Relaxed structures from a DFT study of one Cu atom on free-standing monolayer 1H-MoSe2 with two neighbouring empty Se columns

They can include metastable forms and reference structures, such as a clean host or a free molecule. Learned potentials proposed many of the starting structures, and made any amorphous part.

A slab (CuMo27Se50, net moment 1 μB), relaxed in r2SCAN+rVV10:
78
Lattice="14.8664 8.5831 0 -14.8664 8.5831 0 0 0 17" pbc="T T F"
Se 4.195 4.412 6.72
Se 0.793 0.502 6.773
Se -5.754 4.34 6.833
Se -2.4 4.338 6.782
Se 7.509 4.341 6.824
Se -0.784 7.146 6.816
Se 2.518 7.131 6.825
Se -10.951 7.208 6.808
Se -4.13 7.19 6.825
Se 5.883 7.227 6.808
Se 9.244 7.219 6.835
Se -5.753 10.049 6.821
Se -2.43 10.028 6.818
Se 0.87 10.002 6.814
Se 4.182 10.033 6.804
Se -9.115 10.056 6.796
Se 7.535 10.07 6.816
Se 10.969 10.074 6.845
Se -4.023 12.912 6.827
Se -0.723 12.915 6.791
Se 2.458 12.907 6.804
Se 5.777 12.916 6.829
Se -2.226 15.79 6.811
Se 0.847 4.076 6.855
Se -7.529 7.228 6.877
Mo 0.117 2.288 8.494
Mo -2.217 2.558 8.486
Mo 4.284 2.64 8.452
Mo -0.767 5.243 8.478
Mo 2.572 5.197 8.467
Mo -7.443 5.283 8.485
Mo -4.107 5.293 8.481
Mo 5.844 5.321 8.454
Mo -12.773 7.649 8.473
Mo -2.445 8.12 8.476
Mo 0.861 8.102 8.468
Mo 4.191 8.13 8.463
Mo -9.253 8.198 8.505
Mo -5.79 8.156 8.484
Mo 7.548 8.165 8.468
Mo 10.95 8.154 8.478
Mo -7.416 10.991 8.465
Mo -4.078 10.994 8.476
Mo -0.765 10.978 8.473
Mo 2.516 10.964 8.468
Mo 5.831 10.99 8.47
Mo 9.19 11.014 8.478
Mo -5.676 13.875 8.468
Mo -2.328 13.86 8.48
Mo 0.853 13.88 8.479
Mo 4.077 13.856 8.475
Mo -0.413 16.273 8.493
Cu -11.728 9.479 9.798
Se 0.854 4.104 10.101
Se -5.753 4.334 10.13
Se 7.502 4.348 10.103
Se 2.523 7.134 10.105
Se -7.512 7.221 10.111
Se -4.123 7.193 10.136
Se -0.779 7.153 10.131
Se 5.876 7.216 10.117
Se 9.234 7.216 10.107
Se -2.428 10.03 10.131
Se 0.874 9.999 10.124
Se 4.181 10.025 10.127
Se -5.761 10.059 10.133
Se 7.529 10.062 10.126
Se 10.961 10.071 10.118
Se -4.031 12.913 10.122
Se 2.457 12.889 10.142
Se 5.775 12.9 10.122
Se -2.398 4.345 10.181
Se 4.187 4.398 10.185
Se -10.933 7.134 10.208
Se -9.115 10.105 10.176
Se -0.723 12.908 10.162
Se -2.247 15.784 10.157
Se 0.735 0.526 10.28

A slab (CuMo27Se50, net moment 1 μB), relaxed in r2SCAN+rVV10:
78
Lattice="14.8664 8.5831 0 -14.8664 8.5831 0 0 0 17" pbc="T T F"
Se 2.61 12.867 6.744
Se 0.811 4.071 6.8
Se -2.425 4.265 6.802
Se 4.163 4.282 6.761
Se -5.748 4.356 6.814
Se -0.79 7.121 6.831
Se 2.503 7.068 6.839
Se -10.926 7.223 6.845
Se -7.451 7.218 6.843
Se -4.089 7.194 6.821
Se 5.848 7.156 6.805
Se 9.187 7.217 6.829
Se -13.982 9.008 6.831
Se -9.026 10.019 6.767
Se 0.876 10.015 6.828
Se 4.194 9.985 6.798
Se 7.494 10.049 6.802
Se -5.685 10.073 6.834
Se -2.384 10.072 6.841
Se 10.835 10.102 6.806
Se -7.348 12.903 6.84
Se 5.828 12.91 6.813
Se 12.581 7.368 6.85
Se -3.958 12.992 6.882
Se -0.654 13.026 6.883
Mo 0.325 2.306 8.487
Mo -2.392 2.406 8.489
Mo 2.508 5.097 8.468
Mo -0.791 5.174 8.479
Mo -7.404 5.286 8.471
Mo -4.089 5.281 8.476
Mo 5.807 5.258 8.467
Mo 9.185 5.314 8.489
Mo -12.769 7.484 8.524
Mo -2.428 8.13 8.484
Mo 0.861 8.083 8.47
Mo 4.187 8.078 8.458
Mo 7.496 8.142 8.466
Mo -9.138 8.192 8.481
Mo -5.738 8.154 8.48
Mo 10.829 8.232 8.487
Mo 13.875 8.762 8.513
Mo 2.563 10.936 8.464
Mo -7.369 10.973 8.479
Mo -4.024 11.038 8.497
Mo -0.729 11.022 8.497
Mo 5.833 10.978 8.461
Mo 9.128 11.032 8.469
Mo -10.515 11.068 8.471
Mo 1.16 13.801 8.506
Mo 4.17 13.836 8.482
Mo -2.302 14.004 8.539
Cu -0.102 15.429 9.931
Se -5.754 4.353 10.128
Se -0.781 7.121 10.121
Se 2.513 7.071 10.089
Se -10.885 7.207 10.139
Se -7.45 7.211 10.11
Se -4.092 7.188 10.138
Se 5.84 7.16 10.119
Se 9.155 7.226 10.129
Se 0.901 9.996 10.124
Se 4.198 9.977 10.12
Se 7.485 10.049 10.125
Se -5.7 10.064 10.138
Se -2.388 10.055 10.145
Se -7.366 12.905 10.116
Se 5.838 12.894 10.128
Se -3.997 12.975 10.139
Se 0.822 4.092 10.155
Se -2.427 4.276 10.16
Se 4.163 4.286 10.175
Se -13.906 9.086 10.245
Se -9.033 10.023 10.185
Se 10.809 10.123 10.154
Se 2.632 12.82 10.2
Se -0.642 12.98 10.205
Se 12.457 7.398 10.256

A slab (CuMo27Se50, net moment 1 μB), relaxed in r2SCAN+rVV10:
78
Lattice="14.8664 8.5831 0 -14.8664 8.5831 0 0 0 17" pbc="T T F"
Se -2.422 4.404 6.745
Se 0.802 0.548 6.83
Se 0.789 4.088 6.847
Se -5.758 4.329 6.829
Se 4.16 4.336 6.767
Se 7.496 4.346 6.84
Se 2.522 7.099 6.844
Se -10.941 7.245 6.799
Se -7.498 7.211 6.838
Se -4.126 7.216 6.798
Se -0.776 7.17 6.814
Se 5.877 7.201 6.834
Se -9.082 10.042 6.761
Se -2.421 10.042 6.802
Se 0.894 10.004 6.814
Se 4.183 10.022 6.821
Se -5.75 10.064 6.805
Se 7.527 10.061 6.842
Se -4.029 12.924 6.828
Se -0.705 12.909 6.804
Se 2.477 12.927 6.8
Se 5.768 12.916 6.831
Se -2.201 15.787 6.849
Se 9.268 7.237 6.882
Se 10.951 10.082 6.885
Mo 0.093 2.361 8.524
Mo 4.324 2.522 8.471
Mo -2.338 2.683 8.508
Mo 2.522 5.151 8.482
Mo -7.44 5.282 8.47
Mo -4.118 5.33 8.465
Mo -0.802 5.271 8.484
Mo 5.814 5.293 8.48
Mo -12.713 7.706 8.485
Mo -2.447 8.139 8.462
Mo 0.872 8.106 8.472
Mo 4.189 8.114 8.48
Mo -9.203 8.202 8.467
Mo -5.782 8.164 8.458
Mo 7.543 8.157 8.497
Mo 10.972 8.164 8.539
Mo -7.413 10.977 8.466
Mo -4.072 10.997 8.465
Mo -0.753 10.967 8.468
Mo 2.525 10.979 8.475
Mo 5.823 10.993 8.483
Mo 9.177 11.019 8.498
Mo -2.328 13.839 8.485
Mo -5.676 13.874 8.488
Mo 0.883 13.885 8.487
Mo 4.081 13.889 8.477
Mo -0.347 16.211 8.511
Cu 13.304 9.355 9.927
Se 0.796 4.13 10.14
Se 7.489 4.328 10.115
Se -5.764 4.361 10.125
Se 2.517 7.104 10.111
Se -7.491 7.219 10.088
Se -4.132 7.226 10.12
Se -0.784 7.187 10.129
Se 5.862 7.193 10.138
Se 9.234 7.211 10.139
Se -2.425 10.036 10.124
Se 0.889 10.002 10.127
Se 4.175 10.024 10.138
Se -5.75 10.055 10.119
Se 7.51 10.066 10.146
Se -4.036 12.892 10.128
Se 5.772 12.925 10.121
Se 0.909 0.574 10.244
Se 4.16 4.327 10.186
Se -2.452 4.448 10.203
Se -10.918 7.244 10.152
Se -9.078 10.04 10.174
Se 10.916 10.114 10.206
Se -0.699 12.877 10.152
Se 2.485 12.922 10.158
Se -2.236 15.664 10.255

A slab (CuMo27Se50, net moment 1 μB), relaxed in r2SCAN+rVV10:
78
Lattice="14.8664 8.5831 0 -14.8664 8.5831 0 0 0 17" pbc="T T F"
Se 0.508 0.495 6.667
Se 0.844 4.131 6.922
Se -5.752 4.333 6.924
Se 4.18 4.272 6.93
Se -2.417 4.353 6.859
Se 2.539 7.118 6.93
Se -4.11 7.202 6.922
Se -0.773 7.164 6.909
Se 5.868 7.179 6.94
Se -10.902 7.289 6.895
Se -2.416 10.039 6.918
Se 0.891 10.01 6.914
Se 4.184 10.034 6.916
Se -9.067 10.073 6.941
Se -5.74 10.062 6.944
Se 7.518 10.062 6.921
Se 10.945 10.063 6.928
Se -4.039 12.91 6.938
Se -0.721 12.922 6.889
Se 5.767 12.938 6.927
Se 2.464 12.955 6.882
Se -2.278 15.766 6.901
Se 7.505 4.333 6.968
Se -7.461 7.219 6.951
Se 9.222 7.211 6.953
Cu 2.521 1.52 7.381
Mo 0.072 2.275 8.512
Mo -12.776 7.806 8.518
Mo 0.852 13.934 8.549
Mo -2.254 2.565 8.557
Mo -0.781 5.249 8.557
Mo 2.546 5.196 8.583
Mo -7.43 5.288 8.573
Mo -4.105 5.297 8.572
Mo 5.844 5.289 8.62
Mo -2.426 8.13 8.574
Mo 0.884 8.098 8.568
Mo 4.189 8.121 8.58
Mo -9.147 8.195 8.594
Mo -5.76 8.154 8.591
Mo 7.531 8.162 8.585
Mo 10.938 8.151 8.58
Mo -7.375 10.999 8.63
Mo -4.054 10.997 8.59
Mo -0.748 10.985 8.569
Mo 2.522 11.002 8.562
Mo 5.825 11.008 8.571
Mo 9.182 11.008 8.572
Mo -5.678 13.874 8.6
Mo -2.341 13.856 8.577
Mo 4.063 13.925 8.552
Mo -0.431 16.266 8.557
Mo -10.523 11.081 8.667
Se 0.829 4.079 10.164
Se -5.75 4.331 10.22
Se -0.766 7.149 10.224
Se 2.525 7.126 10.224
Se -7.463 7.198 10.223
Se -4.095 7.189 10.236
Se 5.87 7.218 10.245
Se 9.231 7.228 10.224
Se -10.977 7.298 10.203
Se -2.396 10.035 10.237
Se 0.895 10.014 10.217
Se 4.176 10.049 10.225
Se 7.517 10.077 10.23
Se 10.956 10.074 10.21
Se -4.017 12.914 10.241
Se -0.701 12.929 10.241
Se 5.751 12.947 10.205
Se 2.459 12.966 10.223
Se -2.242 15.782 10.25
Se 0.734 0.549 10.261
Se -2.405 4.345 10.265
Se 4.182 4.352 10.316
Se 7.523 4.352 10.26
Se -9.014 10.019 10.333
Se -5.704 10.048 10.259

A slab (CuMo27Se50, net moment 1 μB), relaxed in r2SCAN+rVV10:
78
Lattice="14.8664 8.5831 0 -14.8664 8.5831 0 0 0 17" pbc="T T F"
Se 0.723 4.223 6.786
Se 4.099 4.236 6.814
Se 7.472 4.319 6.847
Se -2.482 4.419 6.785
Se -10.885 7.136 6.81
Se 2.491 7.105 6.841
Se 5.841 7.148 6.84
Se -4.155 7.217 6.849
Se -0.824 7.21 6.833
Se -9.162 10.023 6.825
Se 0.866 10.01 6.84
Se 4.163 10.002 6.841
Se 7.512 10.024 6.84
Se -5.789 10.058 6.849
Se -2.453 10.059 6.841
Se 10.948 10.079 6.805
Se -0.7 12.914 6.829
Se 2.468 12.907 6.825
Se -2.117 15.773 6.785
Se -5.77 4.322 6.852
Se -7.491 7.184 6.858
Se 9.256 7.21 6.856
Se -4.029 12.93 6.853
Se 5.777 12.876 6.852
Se 2.077 1.235 7.015
Cu -1.378 0.838 7.053
Mo 4.007 2.323 8.413
Mo 0.248 2.438 8.461
Mo -2.308 2.646 8.469
Mo 2.439 5.155 8.464
Mo 5.784 5.23 8.484
Mo -7.446 5.26 8.501
Mo -4.137 5.314 8.506
Mo -0.84 5.3 8.483
Mo -12.631 7.75 8.516
Mo -9.2 8.127 8.486
Mo 0.848 8.105 8.491
Mo 4.162 8.082 8.488
Mo 7.531 8.117 8.486
Mo -5.814 8.153 8.504
Mo -2.478 8.158 8.503
Mo 10.99 8.157 8.483
Mo -7.463 10.987 8.494
Mo -4.1 11.013 8.499
Mo -0.773 10.981 8.498
Mo 2.505 10.965 8.498
Mo 5.822 10.955 8.497
Mo 9.178 10.986 8.488
Mo 4.094 13.834 8.502
Mo -5.693 13.87 8.491
Mo -2.314 13.882 8.497
Mo 0.889 13.928 8.492
Mo -0.284 16.311 8.594
Se 4.077 4.198 10.093
Se -5.769 4.308 10.146
Se 7.466 4.324 10.132
Se 2.494 7.081 10.123
Se 5.84 7.144 10.131
Se -7.504 7.192 10.139
Se 9.261 7.217 10.114
Se -9.21 10.031 10.104
Se 4.164 9.992 10.149
Se 7.52 10.02 10.141
Se -5.796 10.065 10.15
Se 10.962 10.082 10.106
Se -4.029 12.936 10.139
Se 5.777 12.872 10.149
Se 0.969 0.657 10.202
Se 0.732 4.173 10.152
Se -2.442 4.391 10.215
Se -10.898 7.173 10.186
Se -4.151 7.216 10.163
Se -0.814 7.196 10.152
Se 0.867 10.002 10.154
Se -2.453 10.061 10.161
Se -0.703 12.927 10.158
Se 2.462 12.914 10.17
Se -2.144 15.798 10.192
